Relaxed crystal structures

K2MnCl2F4 (I4/mmm), relaxed in r2SCAN+U:
{"group": "I4/mmm", "cell": {"a": 6.646, "c": 8.622}, "sites": [["K", "4d", 0, 0.5, 0.25], ["Mn", "2a", 0, 0, 0], ["Cl", "4e", 0, 0, 0.2676], ["F", "8i", 0.272, 0, 0]]}

KMnCl2F2 (P4/mmm), relaxed in r2SCAN+U:
{"group": "P4/mmm", "cell": {"a": 3.895, "c": 8.011}, "sites": [["K", "1d", 0.5, 0.5, 0.5], ["Mn", "1a", 0, 0, 0], ["Cl", "2g", 0, 0, 0.2966], ["F", "2f", 0, 0.5, 0]]}
